Relaxed structures from a DFT study of Mg on Al's site in a stack of amorphous Al2O3 between Mo(110) electrodes

They can include metastable forms and reference structures, such as a clean host or a free molecule. Learned potentials proposed many of the starting structures, and made any amorphous part.

A periodic cell (Al65MgMo80O99), relaxed in r2SCAN:
245
Lattice="10.3305 0 0 -0.961 10.8722 0 0.2817 -0.5914 27.2371" pbc="T T T"
Mo 1.239 0.712 0.028
Mo 8.726 4.178 0.032
Mo 0.81 6.135 0.038
Mo 3.179 8.188 0.001
Mo 5.449 10.539 0.047
Mo 8.929 1.41 0.054
Mo 3.628 2.796 0.063
Mo 6.097 4.945 0.095
Mo 8.533 6.84 0.055
Mo 2.461 1.802 2.147
Mo 7.009 8.623 2.123
Mo 4.358 9.308 2.146
Mo 1.746 9.947 2.143
Mo 7.753 0.475 2.188
Mo 5.084 1.159 2.176
Mo -0.163 2.486 2.189
Mo 7.503 3.153 2.199
Mo 4.867 3.868 2.165
Mo 2.237 4.516 2.167
Mo -0.374 5.157 2.185
Mo 7.28 5.921 2.203
Mo 4.613 6.577 2.192
Mo 1.978 7.209 2.169
Mo -0.653 7.9 2.193
Mo -0.884 10.629 2.194
Mo 3.9 0.111 4.379
Mo 1.27 0.76 4.407
Mo 8.943 1.456 4.428
Mo 6.308 2.146 4.4
Mo 3.655 2.816 4.397
Mo 1.023 3.474 4.372
Mo 8.705 4.182 4.41
Mo 6.065 4.852 4.413
Mo 3.425 5.529 4.39
Mo 0.779 6.215 4.39
Mo 8.453 6.91 4.371
Mo 5.811 7.591 4.406
Mo 3.177 8.269 4.397
Mo 0.549 8.928 4.408
Mo 8.212 9.616 4.419
Mo 5.588 10.296 4.389
Mo 5.129 1.079 6.604
Mo 2.473 1.809 6.622
Mo 10.14 2.512 6.627
Mo 2.231 4.542 6.58
Mo 9.92 5.184 6.563
Mo 7.252 5.862 6.622
Mo 4.643 6.596 6.59
Mo 1.958 7.233 6.632
Mo 9.671 7.913 6.64
Mo 7.006 8.639 6.633
Mo 4.362 9.279 6.627
Mo 1.738 9.914 6.633
Mo 9.43 10.657 6.631
Mo 7.76 0.457 6.674
Mo 7.537 3.169 6.659
Mo 4.892 3.826 6.66
Mo 1.287 0.692 8.722
Mo 3.367 5.483 8.65
Mo 8.486 6.852 8.662
Mo 5.767 7.545 8.733
Mo 3.844 0.021 8.787
Mo 3.689 2.694 8.754
Mo 0.955 3.604 8.788
Mo 3.167 8.106 8.815
Mo 0.477 8.97 8.807
Mo 9.124 1.416 8.866
Mo 6.262 2.069 8.891
Mo 8.776 4.239 8.873
Mo 5.992 4.88 8.889
Mo 0.66 6.287 8.914
Mo 5.612 10.378 8.949
Mo 8.236 9.639 8.982
O 2.68 4.074 9.934
O 7.181 3.602 9.992
O 9.85 3.081 10.239
O 1.262 7.714 10.415
O 4.31 7.623 10.686
Al 4.838 1.259 10.997
O 2.83 10.557 10.975
Al 8.194 7.86 11.081
Al 4.246 9.399 11.1
Al 10.262 -0.168 11.279
O 5.555 4.861 11.271
Al 7.479 0.511 11.37
Al 5.307 6.522 11.636
O 3.408 1.969 11.686
Mg 2.959 3.773 11.771
Al 7.05 3.87 11.783
O 0.694 1.369 11.898
Al 2.366 0.563 12.04
O 8.051 2.142 12
O 8.602 4.683 12.115
O 6.838 7.33 12.064
Al 0.696 8.124 12.068
O 0.392 9.851 12.064
Al 10.015 3.067 12.16
O 9.434 7.381 12.391
O 7.857 10.519 12.354
O 5.864 0.761 12.451
O 1.155 4.092 12.542
O 3.91 9.25 12.879
Al 8.889 5.903 13.315
O 4.779 6.835 13.322
O 6.463 3.417 13.48
O 3.599 4.052 13.534
O 1.658 7.614 13.537
Al 4.836 -0.021 13.681
O 3.053 0.261 13.697
Al 7.795 2.279 13.797
Al 6.454 7.428 13.828
Al 3.449 7.876 13.839
O 9.369 2.987 13.972
Al 1.978 4.259 14.114
Al 7.871 10.292 14.105
Al 5.016 3.728 14.449
O 7.533 6.183 14.444
O 6.81 8.976 14.39
O -0.199 5.565 14.557
O 7.815 0.788 14.725
O 10.464 -0.322 14.904
Al 1.941 -0.119 15.025
Al 1.02 6.745 15.048
O 1.194 3.26 15.244
O 2.43 5.704 15.188
O 4.406 10.517 15.289
O 5.272 5.219 15.388
O 4.811 2.395 15.508
Al 9.805 3.916 15.469
O 3.841 7.905 15.571
O 1.726 9.387 15.87
Al 3.951 6.178 16.017
Al 6.935 -0.01 16.134
O 8.034 3.978 16.098
Al 6.905 5.489 16.133
O 2.14 1.175 16.164
Al 9.971 0.033 16.631
Al 3.765 1.659 16.64
Al 3.555 9.502 16.602
O 0.509 7.107 16.706
O 7.518 10.014 16.689
Al 1.331 2.691 16.938
O 6.832 7.014 16.995
O 10.026 1.749 17.056
O 0.286 4.26 17.169
O 6.843 1.321 17.323
Al 0.917 8.698 17.383
Al 7.156 3.056 17.451
O 5.247 9.601 17.5
O 4.267 0.274 17.56
Al 6.786 8.618 17.603
O -0.221 10.02 17.609
O 6.173 4.481 17.677
O 4.029 6.15 17.727
O 2.997 2.82 17.807
Al 0.422 5.775 17.969
O 2.662 8.675 18.086
Al 5.724 0.381 18.656
Al 9.569 1.95 18.782
O 8.301 3.18 18.843
Al 5.309 5.466 18.883
O 1.76 6.212 19.044
Al 3.288 7.194 18.975
O 9.389 0.265 19.216
O 9.503 5.955 19.171
O 0.409 8.456 19.212
O 5.444 2.118 19.343
Al 3.862 2.887 19.349
O 7.348 8.603 19.309
O 0.693 2.532 19.488
Al -0.535 9.961 19.456
Al 2.207 9.668 19.649
Al 8.387 4.738 19.694
O 4.968 7.134 19.735
O 3.959 4.572 19.867
O 3.775 10.291 19.946
O 1.888 -0.032 20.056
O 6.934 0.312 20.075
O 6.707 5.208 20.109
Al 0.856 7.077 20.353
Al 7.408 10.159 20.384
Al 6.451 7.647 20.614
O 2.382 8.188 20.621
Al 1.522 1.606 20.678
O 3.199 2.098 20.811
Al 6.487 1.9 20.899
O 9.05 9.851 21.18
O 9.132 4.596 21.358
Al 3.218 5.036 21.434
Al 4.744 10.1 21.401
O 8.106 2.087 21.481
O 6.287 9.19 21.475
O -0.339 7.485 21.641
O 5.623 3.301 21.692
O 1.923 6.16 21.713
Al 6.174 4.988 21.926
O 7.283 6.645 21.959
O 0.566 2.022 22.144
Al 9.368 2.996 22.122
Al 8.992 6.17 22.132
O 5.407 0.857 22.199
O 4.606 5.865 22.151
Al 4.182 2.433 22.302
Al 2.659 7.738 22.38
O 3.914 8.983 22.526
O 2.931 3.768 22.625
Al -0.463 9.083 22.604
O 1.356 -0.282 23.502
O 1.231 8.316 23.511
O 8.39 8.882 23.663
Al 0.657 1.312 23.787
O 9.235 3.5 23.819
O 6.161 4.745 23.794
O 8.928 6.159 23.882
Al 4.776 5.988 23.959
O 5.845 7.42 24.028
O 5.746 10.238 24.024
Al 5.478 0.711 24.087
O 9.265 0.947 24.138
O 4.351 2.171 24.071
O 3.323 7.145 24.095
Al 7.589 7.319 24.131
Al 4.615 8.783 24.212
Al 2.363 3.953 24.304
Al 7.472 10.273 24.269
O 1.15 5.303 24.48
O 6.694 1.971 24.731
Al 1.507 9.803 24.734
O 3.304 10.247 24.728
O 1.474 2.508 24.807
Al 5.461 3.431 24.865
O 3.897 4.675 24.932
Al 9.717 4.887 24.901
Al 1.66 7.026 24.878
Al 8.428 2.373 24.979
O 7.739 7.416 25.943
O 4.926 8.449 26.037
O 7.494 10.128 26.026
Mo 4.139 -0.376 27.086
Mo 1.269 2.8 27.051
Mo 3.746 4.983 27.123
Mo 0.856 8.37 27.15
Mo 6.552 1.689 27.162
Mo 6.085 7.021 27.196
Mo 8.588 8.922 27.228

A periodic cell (Al66Mo80O99), relaxed in r2SCAN:
245
Lattice="10.3305 0 0 -0.961 10.8722 0 0.2817 -0.5914 27.2371" pbc="T T T"
Mo 1.325 0.74 0.035
Mo 8.815 4.194 0
Mo 3.26 8.21 0.028
Mo 0.65 8.982 0
Mo 8.373 9.563 0.022
Mo 9.005 1.434 0.059
Mo 3.704 2.815 0.076
Mo 6.17 4.972 0.092
Mo 0.882 6.158 0.084
Mo 8.621 6.861 0.073
Mo 5.54 10.572 0.054
Mo 7.094 8.645 2.141
Mo 7.839 0.502 2.202
Mo 5.166 1.181 2.182
Mo 2.541 1.826 2.168
Mo -0.075 2.51 2.202
Mo 7.587 3.176 2.201
Mo 4.952 3.895 2.18
Mo 2.325 4.533 2.186
Mo -0.289 5.173 2.21
Mo 7.368 5.935 2.208
Mo 4.699 6.593 2.205
Mo 2.069 7.22 2.203
Mo -0.573 7.932 2.223
Mo 4.443 9.324 2.162
Mo 1.825 9.97 2.16
Mo -0.804 10.654 2.223
Mo 3.989 0.134 4.402
Mo 1.355 0.787 4.436
Mo 9.044 1.487 4.432
Mo 6.405 2.173 4.413
Mo 3.743 2.844 4.41
Mo 1.118 3.498 4.415
Mo 8.8 4.199 4.43
Mo 6.151 4.879 4.429
Mo 3.511 5.544 4.426
Mo 0.875 6.23 4.417
Mo 8.554 6.92 4.389
Mo 5.904 7.609 4.426
Mo 3.268 8.286 4.418
Mo 0.644 8.939 4.442
Mo 8.309 9.651 4.444
Mo 5.681 10.316 4.392
Mo 5.211 1.13 6.577
Mo 2.554 1.834 6.649
Mo -0.313 5.181 6.599
Mo 7.345 5.879 6.631
Mo 4.708 6.637 6.64
Mo 7.113 8.631 6.627
Mo 4.466 9.296 6.647
Mo 1.84 9.939 6.646
Mo 7.844 0.466 6.706
Mo -0.092 2.521 6.673
Mo 7.634 3.179 6.67
Mo 4.958 3.857 6.672
Mo 2.323 4.55 6.651
Mo 2.072 7.229 6.686
Mo -0.555 7.936 6.654
Mo -0.799 10.662 6.663
Mo 3.971 0.112 8.746
Mo 8.567 6.855 8.658
Mo 5.757 10.4 8.749
Mo 1.462 0.734 8.799
Mo 3.838 2.714 8.796
Mo 6.049 4.993 8.793
Mo 5.883 7.548 8.809
Mo 0.588 8.961 8.848
Mo 9.235 1.465 8.925
Mo 6.401 2.2 8.916
Mo 1.006 3.669 8.917
Mo 8.769 4.236 8.938
Mo 3.436 5.385 8.88
Mo 0.783 6.237 8.903
Mo 3.263 8.176 8.853
Mo 8.376 9.647 9.012
O 7.07 3.82 10.154
O 2.731 3.727 10.282
O 9.828 3.068 10.383
O 1.289 7.599 10.458
O 4.547 7.909 10.631
O 3.103 10.433 10.766
Al 5.262 1.031 10.967
Al 8.143 7.801 11.052
Al 0.417 -0.192 11.209
Al 8.098 0.473 11.155
Al 5.206 6.347 11.405
O 1.788 1.191 11.464
Al 4.323 9.356 11.577
O 5.561 10.594 11.569
Al 2.301 2.895 11.772
Al 6.868 3.77 11.932
O 7.987 2.12 12.047
O 6.804 7.077 11.963
Al 0.649 7.931 12.089
Al 9.555 3.273 12.227
O 5.391 4.757 12.218
O 0.594 9.666 12.153
Al 2.963 -0.065 12.291
O 8.399 4.658 12.298
O 9.368 -0.029 12.404
O 9.345 7.307 12.412
O 4.468 1.233 12.539
O 0.916 3.707 12.58
O 3.208 9.425 12.92
O 4.598 7.172 13.135
O 3.227 3.505 13.213
Al 8.687 5.956 13.418
O 6.344 3.046 13.617
O 1.502 7.444 13.608
Al 6.312 7.42 13.642
Al 4.838 3.9 13.817
Al 7.754 2.115 13.875
Al 3.21 8.005 13.875
O 2.672 0.451 14.017
O 6.908 8.945 14.009
Al 7.941 10.296 14.034
O 9.25 2.914 14.053
Al 1.8 3.918 14.159
Al 4.387 0.905 14.272
O 7.312 6.226 14.511
O 9.94 5.462 14.599
O 7.703 0.616 14.686
O 2.325 5.429 15.017
Al 0.931 6.521 15.04
O 10.275 -0.281 15.108
O 5.051 5.114 15.105
O 4.255 10.518 15.225
Al 1.668 -0.049 15.331
O 4.339 2.305 15.332
O 1.022 3.103 15.424
Al 9.663 3.818 15.583
O 3.622 7.813 15.572
Al 3.774 6.05 15.837
Al 6.639 5.33 16.024
O 1.628 9.443 15.958
Al 6.791 -0.126 16.082
O 7.88 3.95 16.081
O 1.86 1.127 16.604
Al 3.389 9.533 16.595
O 7.29 9.781 16.623
O 0.59 7.029 16.701
Al 3.506 1.732 16.78
Al 9.639 -0.022 16.852
O 6.373 6.748 17.131
O 9.648 1.748 17.168
O 0.146 4.287 17.246
O 6.744 1.236 17.252
Al 1.036 2.641 17.296
Al 7.05 2.976 17.402
Al 0.848 8.657 17.39
O 4.18 0.316 17.544
O 5.875 4.264 17.51
O 3.801 5.937 17.535
O 5.057 9.527 17.464
Al 6.536 8.453 17.593
O -0.461 9.81 17.562
O 2.922 2.924 17.93
Al 0.348 5.802 18.031
O 2.588 8.651 18.136
Al 5.618 0.297 18.634
Al 5.303 5.566 18.595
Al 3.207 7.073 18.686
O 8.108 3.275 18.805
Al 9.242 1.9 19.02
O 9.24 0.114 19.06
O 9.337 6.073 19.052
O 1.673 6.28 19.159
O 7.23 8.418 19.216
O 0.465 8.505 19.24
O 5.465 2.043 19.328
O 0.571 2.491 19.288
Al 3.968 2.977 19.334
Al -0.583 9.97 19.389
O 4.762 7.17 19.535
Al 8.281 4.856 19.588
O 1.789 0.127 19.805
O 4.053 4.648 19.825
Al 2.048 9.713 19.779
O 6.641 5.507 19.898
O 6.892 0.157 20.024
O 3.681 10.209 19.963
Al 7.349 9.914 20.286
Al 1.555 1.716 20.516
Al 0.913 7.279 20.505
Al 6.335 7.395 20.518
Al 6.576 1.819 20.797
O 3.239 2.16 20.765
O 8.364 1.989 20.984
O 9.029 9.771 21.074
O 9.029 4.565 21.252
O 1.64 8.866 21.299
Al 4.772 10.044 21.347
Al 3.385 5.245 21.355
O 6.23 8.988 21.375
O 5.84 3.304 21.591
O 2.21 6.5 21.6
O -0.349 7.374 21.721
O 7.301 6.541 21.944
O 0.619 2.08 22.008
Al 9.38 2.969 21.995
Al 6.266 4.989 21.982
O 5.548 0.866 22.12
O 4.786 5.959 22.112
Al 4.282 2.533 22.212
Al 8.968 6.084 22.164
O 3.069 3.935 22.516
Al -0.328 9.086 22.502
Al 2.576 7.978 22.571
O 3.975 9.011 22.551
O 1.433 -0.251 23.423
O 8.488 8.899 23.617
Al 0.728 1.347 23.672
O 9.218 3.492 23.684
O 6.173 4.707 23.797
O 1.217 8.312 23.799
O 8.926 6.112 23.913
Al 5.551 0.725 24.019
O 9.321 0.979 24.015
O 4.423 2.202 23.952
Al 4.844 6.016 23.958
O 5.84 10.249 23.977
O 3.396 7.182 24.128
O 5.946 7.424 24.066
Al 2.427 3.998 24.197
Al 7.695 7.368 24.181
Al 4.718 8.8 24.225
Al 7.574 10.287 24.24
O 1.194 5.32 24.353
O 6.749 1.977 24.699
O 1.541 2.552 24.672
O 3.376 10.289 24.714
Al 1.536 9.916 24.775
Al 8.491 2.384 24.945
Al 5.483 3.417 24.881
O 3.93 4.694 24.916
Al 9.789 4.84 24.869
Al 1.759 6.968 24.983
O 7.845 7.468 25.977
O 5 8.493 26.049
O 7.591 10.167 25.999
Mo 4.222 -0.347 27.084
Mo 1.351 2.835 27.054
Mo 3.818 4.994 27.129
Mo 6.628 1.707 27.17
Mo 6.162 7.046 27.208
